Relaxed surfaces of Ir4Ga5P (Pna21)

Miller indices refer to the conventional cell with roughly a = 5.7 Å, b = 9.2 Å, c = 11.4 Å. A slab's termination, or an adsorbate's site, needn't be the most stable one. Unless it was free, the lattice is the bulk crystal's, which may come from another functional.

A (011) slab (40 Ga, 32 Ir and 8 P atoms), relaxed in PBEsol with the first 34 atoms held:
80
Lattice="5.645 0 0 0 14.7191 0 0 0 28.6355" pbc="T T F"
Ga 2.516 5.561 11.536
Ga 0.307 12.92 11.536
Ga 3.241 1.993 11.695
Ga 5.227 9.353 11.695
Ir 1.277 3.381 12.064
Ir 1.546 10.74 12.064
Ir 4.237 7.189 12.232
Ir 4.23 14.549 12.232
Ir 1.408 0.309 12.816
Ir 4.182 4.114 12.844
Ir 1.415 7.668 12.816
Ir 4.286 11.473 12.844
Ga 0.482 5.483 13.429
Ga 2.34 12.842 13.429
Ga 5.361 1.945 13.562
Ga 3.106 9.305 13.562
Ga 3.305 6.162 14.257
Ga 5.162 13.521 14.257
Ga 2.265 3.454 14.379
Ga 0.557 10.814 14.379
Ga 3.129 0.674 14.548
Ga 5.338 8.034 14.548
Ir 1.359 6.47 15.713
Ir 1.463 13.829 15.713
Ir 4.268 2.545 15.785
Ir 4.2 9.905 15.785
Ga 5.088 4.836 16.061
Ga 3.38 12.195 16.061
P 0.527 1.192 16.287
P 2.296 8.552 16.287
Ir 4.099 7.092 16.584
Ir 4.368 14.452 16.584
Ir 1.445 3.28 16.68
Ir 1.377 10.64 16.68
Ga 5.587 2.297 7.56
Ga 2.88 9.657 7.56
Ga 0.055 6.003 7.742
Ga 2.768 13.362 7.742
Ir 1.412 0.579 8.55
Ir 1.41 7.938 8.55
Ir 4.242 4.014 8.67
Ga 3.287 6.313 8.728
Ir 4.225 11.374 8.67
Ga 5.181 13.673 8.728
P 2.379 2.638 8.903
P 0.444 9.997 8.903
Ir 4.098 1.16 9.322
Ir 4.369 8.52 9.322
Ir 1.439 4.687 9.433
Ir 1.384 12.047 9.433
Ga 0.292 6.787 10.519
Ga 2.53 14.146 10.519
P 5.153 4.084 10.715
P 3.315 11.443 10.715
Ga 0.403 1.308 10.787
Ga 2.42 8.668 10.787
Ga 2.645 5.284 17.678
Ga 0.177 12.643 17.678
P 3.378 2.333 17.887
P 5.089 9.693 17.887
Ga 0.407 7.083 18.035
Ga 2.416 14.443 18.035
Ga 0.328 4.049 18.719
Ga 2.494 11.409 18.719
Ga 5.324 0.434 19.089
Ga 3.143 7.794 19.089
Ir 1.63 1.867 19.269
Ir 1.193 9.227 19.269
Ir 4.237 5.675 19.575
Ir 4.231 13.035 19.575
Ir 4.377 2.587 19.942
Ir 4.091 9.947 19.942
Ir 1.416 6.084 20.021
Ir 1.407 13.443 20.021
Ga 2.52 3.988 20.569
Ga 0.302 11.347 20.569
Ga 3.164 0.432 20.662
Ga 5.303 7.792 20.662
Ga 5.572 4.324 21.325
Ga 2.895 11.683 21.325

A (011) slab (40 Ga, 32 Ir and 8 P atoms), relaxed in PBEsol with the first 34 atoms held:
80
Lattice="5.645 0 0 0 14.7191 0 0 0 28.6506" pbc="T T F"
Ir 4.268 2.545 12.147
Ir 1.359 6.47 12.076
Ir 4.2 9.905 12.147
Ir 1.463 13.829 12.076
Ga 5.088 4.836 12.424
Ga 3.38 12.195 12.424
P 0.527 1.192 12.65
P 2.296 8.552 12.65
Ir 4.099 7.092 12.946
Ir 4.368 14.452 12.946
Ir 1.445 3.28 13.042
Ir 1.377 10.64 13.042
Ga 2.538 5.344 14.063
Ga 0.284 12.703 14.063
P 3.349 2.524 14.272
P 5.118 9.883 14.272
Ga 0.418 7.185 14.379
Ga 2.404 14.544 14.379
Ga 0.307 4.129 15.118
Ga 2.516 11.489 15.118
Ga 5.227 0.562 15.276
Ga 3.241 7.921 15.276
Ir 1.546 1.949 15.646
Ir 1.277 9.309 15.646
Ir 4.23 5.757 15.813
Ir 4.237 13.117 15.813
Ir 4.286 2.682 16.425
Ir 1.408 6.237 16.397
Ir 4.182 10.042 16.425
Ir 1.415 13.596 16.397
Ga 2.34 4.051 17.011
Ga 0.482 11.41 17.011
Ga 3.106 0.514 17.143
Ga 5.361 7.873 17.143
Ga 0.007 1.802 7.332
Ga 2.816 9.162 7.332
Ga 2.467 5.757 7.921
Ga 0.355 13.117 7.921
Ga 3.064 2.169 8.094
Ga 5.403 9.528 8.094
Ir 1.222 3.638 8.527
Ir 1.6 10.998 8.527
Ir 4.196 0.073 8.61
Ir 4.272 7.433 8.61
Ir 1.373 0.477 9.038
Ir 1.45 7.837 9.038
Ir 4.051 4.297 9.149
Ir 4.417 11.657 9.149
Ga 0.363 5.695 9.627
Ga 2.46 13.054 9.627
Ga 5.342 2.194 9.941
Ga 3.126 9.554 9.941
Ga 3.281 6.334 10.565
Ga 5.186 13.694 10.565
Ga 2.294 3.744 10.788
Ga 0.529 11.103 10.788
Ga 3.002 0.793 10.923
Ga 5.465 8.153 10.923
Ga 5.083 4.656 17.85
Ga 3.384 12.015 17.85
Ga 0.513 2.002 17.942
Ga 2.309 9.362 17.942
Ga 3.094 6.605 18.125
Ga 5.374 13.965 18.125
Ir 1.38 4.972 19.292
Ir 1.443 12.331 19.292
Ir 4.161 1.122 19.421
Ir 4.306 8.481 19.421
P 0.488 6.969 19.903
P 2.335 14.328 19.903
Ga 3.089 3.343 20.031
Ga 5.378 10.702 20.031
Ir 4.228 5.667 20.143
Ir 4.239 13.027 20.143
Ir 1.309 1.56 20.172
Ir 1.514 8.919 20.172
Ga 5.542 3.525 20.722
Ga 2.925 10.885 20.722
P 5.314 0.128 21.145
P 3.153 7.487 21.145

A (120) slab (60 Ga, 48 Ir and 12 P atoms), relaxed in PBEsol with the first 50 atoms held:
120
Lattice="11.3754 0 0 0 14.6532 0 0 0 24.9503" pbc="T T F"
Ga 9.912 1.007 10.193
Ga 3.65 0.576 10.495
Ga 10.56 3.984 10.593
Ga 2.054 7.923 10.571
Ga 6.48 11.356 10.574
Ga 4.872 3.11 10.758
Ga 0.793 10.39 10.778
Ga 7.742 13.824 10.781
Ga 9.338 6.518 10.856
P 1.496 13.462 11.148
Ga 4.225 6.087 11.159
P 1.496 2.321 11.331
Ga 4.225 9.649 11.281
Ga 7.742 2.027 11.755
Ga 9.338 9.432 11.761
Ir 5.663 0.727 11.864
Ir 2.812 4.155 11.943
Ir 11.351 8.059 11.869
Ir 2.741 11.615 11.911
Ir 0.132 0.575 12
Ir 8.429 4.369 11.978
Ga 0.793 5.731 11.982
Ir 5.819 7.954 12.043
Ga 4.872 13.047 12.03
Ir 8.5 11.689 12.115
Ir 2.812 14.407 12.835
Ir 0.132 3.488 12.907
Ga 10.56 13.049 12.92
Ga 6.48 5.711 12.969
Ir 2.741 7.074 12.973
Ir 8.5 7.287 13.007
Ir 5.819 10.867 12.95
Ir 8.429 14.481 13.039
Ir 5.663 3.384 13.082
Ir 11.351 10.715 13.086
Ga 3.65 2.01 13.189
Ga 2.054 9.415 13.195
P 7.184 9.122 13.619
Ga 9.912 1.794 13.669
Ga 9.912 5.356 13.791
P 7.184 12.634 13.802
Ga 3.65 4.925 14.094
Ga 6.48 1.052 14.172
Ga 10.56 8.333 14.192
Ga 2.054 12.272 14.17
Ga 0.793 0.086 14.377
Ga 7.742 3.52 14.379
Ga 4.872 7.459 14.357
Ga 9.338 10.867 14.455
Ga 4.225 10.436 14.758
Ga 1.141 5.449 7.181
Ga 4.568 12.785 7.2
Ga 7.188 9.008 7.437
Ga 9.833 1.736 7.578
P 1.319 12.731 7.649
P 1.434 9.04 7.703
Ga 4.438 1.539 7.899
Ga 3.971 5.082 8.039
Ga 9.502 5.118 7.952
Ga 7.655 12.257 8.08
Ga 0.978 1.325 8.335
Ir 11.356 3.595 8.288
Ir 2.639 7.16 8.327
Ga 4.687 8.611 8.312
Ir 5.652 10.884 8.266
Ir 2.875 14.285 8.317
Ir 0.228 10.908 8.454
Ir 8.564 14.462 8.542
Ir 5.776 3.604 8.616
Ir 8.409 7.174 8.682
Ga 10.457 8.692 9.124
Ga 6.673 1.315 9.181
Ir 8.516 2.964 9.348
Ir 5.683 6.485 9.254
Ir 2.81 9.985 9.256
Ir 0.206 13.766 9.33
Ir 2.739 2.708 9.38
Ir 11.296 6.376 9.412
Ir 5.691 13.682 9.387
Ir 8.35 10.036 9.452
Ga 3.673 12.224 9.621
Ga 1.907 4.984 9.693
P 7.405 4.995 9.682
Ga 9.768 12.152 9.852
P 6.996 8.273 10.145
P 1.308 3.17 14.806
Ga 4.081 13.944 15.099
P 1.718 6.447 15.269
Ga 7.594 6.458 15.257
Ga 9.361 13.872 15.329
Ir 2.662 1.407 15.498
Ir 5.609 5.066 15.539
Ir 2.829 8.479 15.602
Ir 8.426 8.735 15.57
Ir 5.894 12.33 15.621
Ir 0.003 12.414 15.564
Ir 8.498 1.457 15.694
Ir 11.371 4.958 15.697
Ga 4.77 2.751 15.826
Ga 0.985 10.128 15.77
Ir 2.721 4.269 16.268
Ir 0.089 7.839 16.334
Ir 2.877 11.633 16.408
Ir 5.915 0.534 16.496
Ga 10.375 2.831 16.638
Ir 8.327 4.282 16.624
Ga 6.665 10.118 16.615
Ir 8.563 11.81 16.633
Ir 11.34 0.558 16.685
Ir 5.669 7.848 16.662
Ga 9.658 6.36 16.911
Ga 1.968 13.839 16.87
Ga 3.815 6.324 16.998
Ga 10.126 9.903 17.052
P 7.122 2.402 17.247
P 7.007 13.365 17.301
Ga 4.145 9.707 17.372
Ga 1.5 2.435 17.513
Ga 6.829 5.994 17.769
Ga 10.255 13.311 17.75

A (012) slab (60 Ga, 48 Ir and 12 P atoms), relaxed in PBEsol with the first 52 atoms held:
120
Lattice="5.645 0 0 0 21.8727 0 0 0 28.8471" pbc="T T F"
Ir 4.268 6.452 11.443
Ir 4.237 17.641 11.414
Ir 1.415 18.287 11.807
Ir 1.445 7.441 12.045
Ga 0.418 11.568 12.018
Ga 3.106 20.078 11.971
Ga 0.557 21.772 12.245
Ga 2.538 9.726 12.327
P 0.527 5.341 12.364
Ir 1.463 3.186 12.509
Ir 1.277 13.991 12.513
Ga 3.241 12.56 12.622
Ir 4.182 14.94 13.007
Ir 4.368 4.06 13.125
Ga 0.482 16.426 13.108
Ga 5.338 19.203 13.322
Ga 3.38 1.758 13.377
P 3.349 7.133 13.455
Ga 0.307 8.928 13.724
Ga 3.305 17.34 13.664
Ir 4.23 10.694 13.843
Ir 4.2 21.377 13.871
Ir 1.408 11.339 14.236
Ga 2.404 4.621 14.447
Ga 5.361 13.131 14.4
Ir 1.377 0.494 14.474
Ga 2.265 14.824 14.674
Ga 0.284 2.779 14.756
P 2.296 20.266 14.793
Ir 1.546 7.044 14.942
Ir 1.359 18.111 14.938
Ga 5.227 5.612 15.051
Ir 4.286 7.993 15.436
Ga 2.34 9.479 15.537
Ir 4.099 18.986 15.554
Ga 3.129 12.256 15.751
Ga 5.088 16.684 15.806
P 5.118 0.186 15.884
Ga 5.162 10.393 16.093
Ga 2.516 1.98 16.153
Ir 4.237 3.747 16.272
Ir 4.268 14.43 16.3
Ir 1.415 4.392 16.665
Ga 3.106 6.183 16.829
Ir 1.445 15.419 16.903
Ga 0.418 19.546 16.876
Ga 0.557 7.877 17.102
P 0.527 13.319 17.222
Ga 2.538 17.704 17.185
Ir 1.277 0.097 17.371
Ir 1.463 11.164 17.367
Ga 3.241 20.538 17.48
Ga 0.112 4.146 7.206
P 0.581 19.121 7.265
Ir 1.719 21.074 7.313
Ga 0.057 14.875 7.543
Ga 2.827 1.384 7.599
Ga 3.189 4.77 7.823
Ir 1.283 6.257 7.82
Ir 1.27 17.036 7.772
Ga 0.492 8.579 8.218
Ir 4.34 18.309 8.243
Ir 4.218 7.023 8.343
Ga 3.307 15.788 8.31
Ga 5.353 11.362 8.465
Ga 0.32 0.837 8.621
Ga 3.388 9.343 8.686
P 3.394 20.496 8.673
Ir 4.352 2.8 8.83
Ir 4.219 13.495 9.065
Ir 1.494 3.278 9.17
Ga 5.512 5.234 9.598
Ir 1.421 14.372 9.59
Ga 2.307 18.387 9.597
P 2.336 12.293 9.749
Ga 2.313 7.052 9.845
Ga 0.162 16.625 9.904
Ir 1.393 10.209 9.991
Ir 1.612 20.963 10.147
Ga 5.336 19.498 10.231
Ir 4.362 21.863 10.432
Ga 2.367 1.482 10.643
Ir 4.088 11.028 10.686
Ga 3.109 4.26 10.847
Ga 5.109 8.716 10.895
P 5.152 14.09 11.021
Ga 5.231 2.382 11.125
Ga 2.546 15.838 11.254
Ir 4.143 1.007 17.788
Ga 0.41 2.524 17.904
Ir 4.343 12.112 18
Ga 3.327 9.689 18.111
Ga 5.462 5.37 18.17
P 3.453 14.61 18.425
Ga 0.166 16.779 18.501
Ga 3.473 3.463 18.56
Ir 4.227 7.518 18.671
Ir 4.174 18.712 18.837
Ir 1.298 19.171 19.171
Ir 1.397 8.207 19.425
Ga 2.268 12.432 19.352
Ga 5.427 21.157 19.367
Ga 2.089 1.434 19.569
Ga 0.084 10.438 19.581
Ir 1.439 4.083 19.697
Ir 1.601 14.997 19.75
P 2.337 6.174 19.815
Ir 4.355 15.753 20.209
Ga 2.487 17.316 20.248
Ir 4.323 5.195 20.314
Ga 2.88 20.506 20.446
P 5.248 7.301 20.708
Ir 4.059 0.713 20.759
Ga 5.211 2.866 20.8
Ga 2.641 9.731 20.939
Ga 5.502 13.729 20.937
Ga 5.478 17.903 20.919
Ir 4.163 11.662 21.067
Ir 1.247 11.778 21.413
Ga 2.865 13.796 21.576

A (102) slab (60 Ga, 48 Ir and 12 P atoms), relaxed in PBEsol with the first 42 atoms held:
120
Lattice="9.341 0 0 0 16.0269 0 0 0 25.8551" pbc="T T F"
Ga 1.8 5.216 10.682
Ga 0.387 2.888 11.236
Ga 2.916 14.996 11.167
Ga 3.424 7.488 11.473
P 5.957 3.542 11.576
Ga 8.954 10.469 11.672
Ir 4.192 5.085 11.788
Ir 8.752 5.194 11.78
Ga 6.425 6.393 11.76
Ir 1.958 1.095 11.882
Ir 6.628 9.113 11.878
Ir 8.862 13.025 11.862
Ir 6.427 1.232 11.966
Ir 1.756 9.198 12.014
Ga 6.471 11.921 12
Ir 4.082 13.018 11.971
Ga 8.999 7.755 12.123
P 3.384 10.813 12.324
Ga 5.917 14.717 12.264
Ga 0.342 15.369 12.526
Ga 2.87 3.227 12.685
Ga 4.284 0.9 13.24
Ga 1.755 13.008 13.17
Ga 1.247 5.5 13.476
P 8.055 1.554 13.579
Ga 5.057 8.481 13.675
Ir 0.479 3.097 13.791
Ir 5.259 3.206 13.783
Ga 7.586 4.405 13.764
Ir 7.383 7.125 13.881
Ir 5.149 11.037 13.865
Ir 2.713 15.134 13.886
Ir 2.914 7.21 14.017
Ga 7.541 9.932 14.004
Ir 0.589 11.03 13.974
Ir 7.585 15.271 13.969
Ga 5.013 5.767 14.126
P 1.286 8.825 14.327
Ga 8.094 12.728 14.267
Ga 4.328 13.381 14.529
Ga 1.8 1.239 14.689
Ga 2.916 11.02 15.173
Ga 0.197 7.132 7.118
Ga 2.885 3.24 7.407
Ga 6.303 10.689 7.449
Ga 3.098 11.135 7.401
Ga 9.104 14.415 7.537
Ga 6.243 15.576 7.678
P 6.365 7.749 7.751
Ir 8.347 9.164 7.798
Ga 9.308 3.029 7.859
Ir 4.412 9.098 7.88
Ga 9.067 11.61 7.9
Ir 6.894 13.099 7.863
Ir 8.463 0.765 7.976
Ir 4.046 1.011 8.046
Ga 6.236 2.18 8.15
Ir 1.227 5.111 8.091
Ir 6.76 5.49 8.209
Ir 1.79 13.088 8.155
P 3.156 14.923 8.396
Ga 2.907 7.061 8.541
Ga 1.6 1.035 8.895
Ga 1.265 9.474 9.138
Ga 4.73 4.57 9.344
P 8.617 5.274 9.395
Ga 4.969 12.514 9.549
Ir 5.198 7.137 9.752
Ir 7.292 11.095 9.828
Ir 2.721 3.084 9.916
Ir 0.646 7.212 9.92
Ga 7.668 8.296 9.882
Ir 5.096 14.999 9.855
Ir 7.522 3.235 9.981
Ga 7.538 13.97 10.022
Ir 0.668 15.015 9.985
Ga 5.007 9.735 10.135
Ir 2.876 11.146 10.057
P 1.215 12.734 10.301
Ga 8.187 0.723 10.366
Ga 4.312 1.302 10.525
Ga 0.379 14.965 15.278
Ga 3.393 3.476 15.442
P 5.858 15.5 15.472
Ga 6.429 2.385 15.746
Ga 8.933 6.451 15.658
Ir 4.182 1.042 15.81
Ir 8.765 1.264 15.821
Ir 8.876 9.009 15.841
Ir 2.042 13.202 15.845
Ir 6.667 5.14 15.916
Ir 1.798 5.3 15.948
Ir 6.384 13.242 15.899
Ir 4.069 9.029 15.959
Ga 6.539 7.974 16.055
P 3.517 6.77 16.239
Ga 9.069 3.736 16.257
Ga 5.905 10.749 16.317
Ga 0.427 11.339 16.549
Ga 2.878 15.282 16.977
Ga 1.741 8.916 17.306
Ga 4.339 12.999 17.463
Ga 1.38 1.398 17.643
Ir 0.332 15.112 17.74
Ir 5.652 15.284 17.698
Ir 2.842 3.365 17.831
Ir 5.128 7.062 17.778
Ir 2.79 11.13 17.771
Ir 7.702 11.549 17.758
P 7.662 13.879 17.767
Ir 7.132 3.21 17.903
Ga 5.012 4.548 17.933
Ir 0.295 6.995 17.935
Ga 7.679 0.707 17.998
Ga 4.912 1.785 18.177
Ga 7.367 5.964 18.244
P 1.536 5.118 18.292
Ga 8.37 9.198 18.407
Ga 1.463 13.049 18.51
Ga 4.337 9.339 18.565
